Relaxed structures: Pm-3m BaZrO3(100) on P42/mnm TiO2(100)

3 cells of BaZrO3(100) on 4 of TiO2(100), with [011] along [001]; the film is strained by +3.1% and −0.3% in the plane and −0.4% along its normal. The learned potential PET-MAD placed the film on the substrate, for up to three pairs of terminations. DFT then relaxed up to 6 Å on each side of the interface, with the rest of the substrate held and the rest of the film rigid, and the same atoms of each slab alone.

The interface (15 Ba, 109 O, 32 Ti and 15 Zr atoms), relaxed in r2SCAN+rVV10:
171
Lattice="-5.9148 0 0 -2.9574 -9.175 0 0 0 51.84" pbc="T T F"
O -5.917 -7.46 6.568
O -2.959 -7.46 6.568
O -5.917 -2.873 6.568
O -2.959 -2.873 6.568
Ti -7.397 -6.964 7.543
Ti -4.44 -6.964 7.543
Ti -4.44 -2.377 7.543
Ti -1.482 -2.377 7.543
O -5.912 -5.762 8.325
O -2.955 -5.762 8.325
O -5.912 -1.175 8.325
O -2.955 -1.175 8.325
O -7.393 -8.17 8.912
O -4.435 -8.17 8.912
O -4.435 -3.583 8.912
O -1.478 -3.583 8.912
Ti -5.925 -4.62 9.785
Ti -2.967 -4.62 9.785
Ti -5.925 -0.033 9.785
Ti -2.967 -0.033 9.785
O -7.394 -5.435 10.68
O -4.437 -5.435 10.68
O -4.437 -0.848 10.68
O -1.479 -0.848 10.68
O -5.914 -7.725 11.194
O -2.957 -7.725 11.194
O -5.914 -3.138 11.194
O -2.957 -3.138 11.194
Ti -7.393 -6.881 12.098
Ti -4.436 -6.881 12.098
Ti -4.436 -2.294 12.098
Ti -1.479 -2.294 12.098
O -5.915 -5.983 12.996
O -2.957 -5.983 12.996
O -5.915 -1.396 12.996
O -2.957 -1.396 12.996
O -7.393 -8.277 13.494
O -4.436 -8.277 13.494
O -4.436 -3.689 13.494
O -1.479 -3.689 13.494
Ti -5.915 -4.588 14.392
Ti -2.957 -4.588 14.392
Ti -2.957 0 14.392
Ti 0 0 14.392
O -7.394 -5.485 15.29
O -4.436 -5.485 15.29
O -4.436 -0.898 15.29
O -1.479 -0.898 15.29
O -5.915 -7.779 15.788
O -2.957 -7.779 15.788
O -5.915 -3.192 15.788
O -2.957 -3.192 15.788
Ti -7.393 -6.881 16.686
Ti -4.436 -6.881 16.686
Ti -4.436 -2.294 16.686
Ti -1.479 -2.294 16.686
O -5.915 -5.983 17.584
O -2.957 -5.983 17.584
O -5.915 -1.396 17.584
O -2.957 -1.396 17.584
O -7.393 -8.277 18.082
O -4.436 -8.277 18.082
O -4.436 -3.689 18.082
O -1.479 -3.689 18.082
Ti -5.915 -4.588 18.98
Ti -2.957 -4.588 18.98
Ti -2.957 0 18.98
Ti 0 0 18.98
O -1.478 -0.864 19.838
O -7.385 -5.48 19.879
O -4.441 -5.492 19.898
O -4.437 -0.856 19.86
O -2.966 -7.762 20.448
O -5.893 -3.18 20.371
O -2.968 -3.186 20.354
O -5.907 -7.776 20.459
Ti -1.51 -2.354 21.213
Ti -7.397 -6.941 21.35
Ti -4.434 -6.917 21.28
Ti -4.562 -2.173 21.317
O -5.926 -1.33 22.096
O -2.962 -1.289 22.062
O -5.926 -5.868 22.192
O -2.941 -5.881 22.214
O -1.485 -3.57 22.62
O -7.406 -8.057 22.811
O -4.461 -8.036 22.838
O -4.399 -3.491 22.842
Ti -2.916 -0.121 23.444
Ti -5.858 -4.593 23.466
Ti -2.967 -4.614 23.504
Ti -3.026 -8.944 23.967
O -1.553 -0.831 24.372
O -4.428 -5.329 24.489
O -4.392 -0.77 24.46
O -7.337 -4.743 24.666
O -3.047 -8.007 25.459
Zr -4.063 -0.931 26.545
O -5.826 -8.393 26.584
Zr -4.34 -6.663 26.568
Zr -1.258 -3.842 26.684
O -5.737 -2.325 26.661
O -2.763 -2.348 26.761
O -2.837 -5.347 26.95
O -5.776 -5.343 26.985
O -4.133 -7.163 28.551
Ba -7.222 -6.922 28.611
Ba -1.27 -0.793 28.613
O -4.419 -0.637 28.567
Ba -4.251 -3.797 28.669
O -1.303 -3.726 28.688
O -5.74 -5.393 30.647
O -5.741 -8.428 30.714
Zr -4.251 -6.92 30.689
O -2.797 -5.365 30.694
Zr -1.301 -3.839 30.716
O -5.729 -2.304 30.745
O -2.784 -2.278 30.692
Zr -4.266 -0.765 30.71
O -2.784 -8.427 30.793
Ba -7.218 -6.894 32.779
O -4.261 -6.894 32.779
Ba -4.261 -3.836 32.779
O -1.304 -3.836 32.779
O -4.261 -0.778 32.779
Ba -1.303 -0.778 32.779
O -5.74 -8.423 34.867
O -2.782 -8.423 34.867
Zr -4.261 -6.894 34.867
O -5.74 -5.365 34.867
O -2.782 -5.365 34.867
Zr -1.304 -3.836 34.867
O -5.74 -2.307 34.867
O -2.782 -2.307 34.867
Zr -4.261 -0.778 34.867
Ba -7.218 -6.894 36.955
O -4.261 -6.894 36.955
Ba -4.261 -3.836 36.955
O -1.304 -3.836 36.955
O -4.261 -0.778 36.955
Ba -1.303 -0.778 36.955
O -5.74 -8.423 39.044
O -2.782 -8.423 39.044
Zr -4.261 -6.894 39.044
O -5.74 -5.365 39.044
O -2.782 -5.365 39.044
Zr -1.304 -3.836 39.044
O -5.74 -2.307 39.044
O -2.782 -2.307 39.044
Zr -4.261 -0.778 39.044
Ba -7.214 -6.892 41.093
O -4.262 -6.897 41.118
Ba -4.257 -3.834 41.093
O -1.304 -3.838 41.118
O -4.262 -0.78 41.118
Ba -1.3 -0.776 41.093
O -5.74 -8.425 43.232
O -2.785 -8.427 43.231
O -5.742 -5.368 43.231
O -2.783 -5.367 43.232
O -5.74 -2.308 43.232
O -2.785 -2.31 43.231
Zr -4.257 -6.892 43.261
Zr -1.299 -3.834 43.261
Zr -4.257 -0.775 43.261
Ba -7.208 -6.885 45.111
Ba -4.251 -3.827 45.111
Ba -1.294 -0.768 45.111
O -4.269 -6.904 45.285
O -1.312 -3.846 45.285
O -4.269 -0.787 45.285

The strained slab of Pm-3m BaZrO3(100) alone (15 Ba, 45 O and 15 Zr atoms), relaxed in r2SCAN+rVV10:
75
Lattice="-5.9148 0 0 -2.9574 -9.175 0 0 0 32" pbc="T T F"
O -5.734 -8.412 6.669
O -2.777 -8.416 6.669
Zr -4.265 -6.874 6.691
O -5.732 -5.356 6.673
O -2.775 -5.356 6.669
Zr -1.308 -3.813 6.692
O -5.734 -2.295 6.668
O -2.777 -2.3 6.67
Zr -4.267 -0.756 6.691
Ba -7.22 -6.872 8.567
Ba -4.261 -3.817 8.568
Ba -1.304 -0.757 8.568
O -4.253 -6.885 8.655
O -1.3 -3.823 8.655
O -4.256 -0.766 8.654
O -5.738 -8.412 10.755
O -2.784 -8.413 10.759
Zr -4.263 -6.88 10.766
O -5.739 -5.354 10.756
O -2.779 -5.354 10.757
Zr -1.306 -3.821 10.767
O -5.739 -2.293 10.756
O -2.785 -2.297 10.757
Zr -4.263 -0.762 10.767
Ba -7.217 -6.879 12.825
O -4.26 -6.879 12.825
Ba -4.26 -3.821 12.825
O -1.302 -3.821 12.825
O -4.26 -0.762 12.825
Ba -1.302 -0.762 12.825
O -5.738 -8.408 14.914
O -2.781 -8.408 14.914
Zr -4.26 -6.879 14.914
O -5.738 -5.35 14.914
O -2.781 -5.35 14.914
Zr -1.302 -3.821 14.914
O -5.738 -2.291 14.914
O -2.781 -2.291 14.914
Zr -4.26 -0.762 14.914
Ba -7.217 -6.879 17.002
O -4.26 -6.879 17.002
Ba -4.26 -3.821 17.002
O -1.302 -3.821 17.002
O -4.26 -0.762 17.002
Ba -1.302 -0.762 17.002
O -5.738 -8.408 19.09
O -2.781 -8.408 19.09
Zr -4.26 -6.879 19.09
O -5.738 -5.35 19.09
O -2.781 -5.35 19.09
Zr -1.302 -3.821 19.09
O -5.738 -2.291 19.09
O -2.781 -2.291 19.09
Zr -4.26 -0.762 19.09
Ba -7.213 -6.877 21.139
Ba -4.256 -3.819 21.139
Ba -1.299 -0.76 21.139
O -4.26 -6.881 21.165
O -1.303 -3.823 21.165
O -4.26 -0.765 21.165
O -5.739 -8.41 23.278
O -2.784 -8.411 23.277
Zr -4.256 -6.877 23.308
O -5.741 -5.353 23.277
O -2.782 -5.351 23.278
Zr -1.298 -3.818 23.308
O -5.739 -2.293 23.278
O -2.784 -2.295 23.277
Zr -4.256 -0.76 23.308
Ba -7.207 -6.87 25.157
Ba -4.25 -3.811 25.157
Ba -1.292 -0.753 25.157
O -4.268 -6.889 25.332
O -1.311 -3.83 25.332
O -4.268 -0.772 25.332

The interface (15 Ba, 109 O, 32 Ti and 15 Zr atoms), relaxed in r2SCAN+rVV10:
171
Lattice="-5.9148 0 0 -2.9574 -9.175 0 0 0 53.76" pbc="T T F"
O -5.917 -7.46 7.336
O -2.959 -7.46 7.336
O -5.917 -2.873 7.336
O -2.959 -2.873 7.336
Ti -7.397 -6.964 8.311
Ti -4.44 -6.964 8.311
Ti -4.44 -2.377 8.311
Ti -1.482 -2.377 8.311
O -5.912 -5.762 9.092
O -2.955 -5.762 9.092
O -5.912 -1.175 9.092
O -2.955 -1.175 9.092
O -7.393 -8.17 9.679
O -4.435 -8.17 9.679
O -4.435 -3.583 9.679
O -1.478 -3.583 9.679
Ti -5.925 -4.62 10.553
Ti -2.967 -4.62 10.553
Ti -5.925 -0.033 10.553
Ti -2.967 -0.033 10.553
O -7.394 -5.435 11.447
O -4.437 -5.435 11.447
O -4.437 -0.848 11.447
O -1.479 -0.848 11.447
O -5.914 -7.725 11.961
O -2.957 -7.725 11.961
O -5.914 -3.138 11.961
O -2.957 -3.138 11.961
Ti -7.393 -6.881 12.866
Ti -4.436 -6.881 12.866
Ti -4.436 -2.294 12.866
Ti -1.479 -2.294 12.866
O -5.915 -5.983 13.764
O -2.957 -5.983 13.764
O -5.915 -1.396 13.764
O -2.957 -1.396 13.764
O -7.393 -8.277 14.262
O -4.436 -8.277 14.262
O -4.436 -3.689 14.262
O -1.479 -3.689 14.262
Ti -5.915 -4.588 15.16
Ti -2.957 -4.588 15.16
Ti -2.957 0 15.16
Ti 0 0 15.16
O -7.394 -5.485 16.058
O -4.436 -5.485 16.058
O -4.436 -0.898 16.058
O -1.479 -0.898 16.058
O -5.915 -7.779 16.555
O -2.957 -7.779 16.555
O -5.915 -3.192 16.555
O -2.957 -3.192 16.555
Ti -7.393 -6.881 17.453
Ti -4.436 -6.881 17.453
Ti -4.436 -2.294 17.453
Ti -1.479 -2.294 17.453
O -5.915 -5.983 18.351
O -2.957 -5.983 18.351
O -5.915 -1.396 18.351
O -2.957 -1.396 18.351
O -7.393 -8.277 18.849
O -4.436 -8.277 18.849
O -4.436 -3.689 18.849
O -1.479 -3.689 18.849
Ti -5.915 -4.588 19.747
Ti -2.957 -4.588 19.747
Ti -2.957 0 19.747
Ti 0 0 19.747
O -4.432 -0.859 20.649
O -1.483 -0.859 20.649
O -7.396 -5.448 20.663
O -4.434 -5.448 20.663
O -2.957 -7.753 21.203
O -5.916 -7.74 21.189
O -5.916 -3.16 21.173
O -2.958 -3.148 21.163
Ti -4.43 -2.31 22.043
Ti -1.487 -2.309 22.044
Ti -7.385 -6.901 22.074
Ti -4.446 -6.902 22.075
O -5.916 -1.281 22.878
O -2.958 -5.883 22.955
O -5.915 -5.849 22.968
O -2.958 -1.271 22.954
O -4.418 -3.468 23.515
O -1.497 -3.468 23.518
O -7.373 -8.061 23.557
O -4.46 -8.062 23.552
Ti -5.917 -0.068 24.215
Ti -2.957 -4.667 24.293
Ti -5.915 -4.59 24.312
Ti -2.962 -0.103 24.382
O -7.388 -5.11 25.32
O -4.442 -5.102 25.321
O -4.494 -0.652 25.258
O -1.428 -0.64 25.263
O -5.872 -3.133 27.636
O -5.954 -8.95 27.701
O -3.023 -6.461 27.732
Ba -5.956 -6.185 27.749
Ba -3.061 -3.085 27.811
Ba -0.051 -0.035 27.821
Zr -5.972 -3.119 29.647
O -1.543 -1.593 29.649
Zr -3.005 -6.191 29.713
O -4.469 -4.641 29.694
O -1.541 -4.634 29.653
O -4.468 -1.583 29.68
Zr -3.005 -0.018 29.715
O -7.433 -7.699 29.885
O -4.476 -7.71 29.895
Ba -5.959 -6.159 31.845
O -5.962 -3.112 31.81
Ba -3.009 -3.112 31.84
O -2.997 -0.126 31.845
O -2.993 -6.108 31.852
Ba -0.044 -0.064 31.85
O -7.438 -7.701 33.904
O -4.48 -7.701 33.904
Zr -3.001 -6.172 33.904
O -4.48 -4.643 33.904
O -1.523 -4.643 33.904
Zr -5.959 -3.114 33.904
O -4.48 -1.585 33.904
O -1.523 -1.585 33.904
Zr -3.001 -0.056 33.904
Ba -5.959 -6.172 35.992
O -3.001 -6.172 35.992
O -5.959 -3.114 35.992
Ba -3.001 -3.114 35.992
O -3.001 -0.056 35.992
Ba -0.044 -0.056 35.992
O -7.438 -7.701 38.08
O -4.48 -7.701 38.08
Zr -3.001 -6.172 38.08
O -4.48 -4.643 38.08
O -1.523 -4.643 38.08
Zr -5.959 -3.114 38.08
O -4.48 -1.585 38.08
O -1.523 -1.585 38.08
Zr -3.001 -0.056 38.08
Ba -5.959 -6.172 40.169
O -3.001 -6.172 40.169
O -5.959 -3.114 40.169
Ba -3.001 -3.114 40.169
O -3.001 -0.056 40.169
Ba -0.044 -0.056 40.169
O -7.438 -7.705 42.236
O -4.479 -7.703 42.237
Zr -3.006 -6.174 42.227
O -4.481 -4.647 42.236
O -1.521 -4.645 42.237
Zr -5.964 -3.116 42.227
O -4.479 -1.587 42.237
O -1.523 -1.588 42.236
Zr -3.006 -0.058 42.227
O -2.997 -6.175 44.34
O -5.954 -3.117 44.34
O -2.997 -0.059 44.34
Ba -5.959 -6.172 44.428
Ba -3.002 -3.113 44.428
Ba -0.045 -0.055 44.428
O -7.436 -7.706 46.324
O -4.477 -7.705 46.326
Zr -3.001 -6.173 46.304
O -4.478 -4.648 46.324
O -1.519 -4.647 46.326
Zr -5.958 -3.115 46.304
O -4.477 -1.588 46.326
O -1.521 -1.59 46.324
Zr -3.001 -0.056 46.304

The strained slab of Pm-3m BaZrO3(100) alone (15 Ba, 45 O and 15 Zr atoms), relaxed in r2SCAN+rVV10:
75
Lattice="-5.9148 0 0 -2.9574 -9.175 0 0 0 32" pbc="T T F"
O -2.898 -6.242 6.675
O -5.999 -3.187 6.676
O -3.095 -0.142 6.676
Ba -2.961 -9.128 6.84
Ba -6.012 -6.06 6.837
Ba -2.992 -3.003 6.841
O -4.496 -7.684 8.686
Zr -3.01 -6.138 8.696
O -4.481 -4.635 8.706
Zr -5.96 -3.08 8.698
O -4.482 -1.588 8.747
O -1.521 -1.567 8.719
Zr -3.002 -0.021 8.697
O -7.45 -7.705 8.764
O -1.527 -4.636 8.757
O -3.019 -6.185 10.83
O -5.966 -3.126 10.832
O -2.997 -0.066 10.83
Ba -5.97 -6.151 10.867
Ba -3.005 -3.094 10.866
Ba -0.043 -0.037 10.867
O -7.443 -7.698 12.906
O -4.485 -7.698 12.906
Zr -3.007 -6.169 12.906
O -4.485 -4.64 12.906
O -1.528 -4.64 12.906
Zr -5.964 -3.11 12.906
O -4.485 -1.581 12.906
O -1.528 -1.581 12.906
Zr -3.007 -0.052 12.906
Ba -5.964 -6.169 14.995
O -3.007 -6.169 14.995
O -5.964 -3.11 14.995
Ba -3.007 -3.11 14.995
O -3.007 -0.052 14.995
Ba -0.049 -0.052 14.995
O -7.443 -7.698 17.083
O -4.485 -7.698 17.083
Zr -3.007 -6.169 17.083
O -4.485 -4.64 17.083
O -1.528 -4.64 17.083
Zr -5.964 -3.11 17.083
O -4.485 -1.581 17.083
O -1.528 -1.581 17.083
Zr -3.007 -0.052 17.083
Ba -5.964 -6.169 19.171
O -3.007 -6.169 19.171
O -5.964 -3.11 19.171
Ba -3.007 -3.11 19.171
O -3.007 -0.052 19.171
Ba -0.049 -0.052 19.171
O -7.443 -7.702 21.239
O -4.484 -7.7 21.24
Zr -3.012 -6.171 21.23
O -4.486 -4.643 21.239
O -1.526 -4.641 21.24
Zr -5.969 -3.113 21.23
O -4.484 -1.583 21.24
O -1.528 -1.585 21.239
Zr -3.012 -0.054 21.23
O -3.002 -6.172 23.342
O -5.96 -3.114 23.342
O -3.002 -0.055 23.342
Ba -5.965 -6.168 23.43
Ba -3.007 -3.11 23.43
Ba -0.05 -0.051 23.43
O -7.441 -7.703 25.327
O -4.482 -7.702 25.329
Zr -3.006 -6.169 25.306
O -4.483 -4.644 25.327
O -1.525 -4.643 25.329
Zr -5.964 -3.111 25.306
O -4.482 -1.585 25.329
O -1.526 -1.586 25.327
Zr -3.006 -0.053 25.306
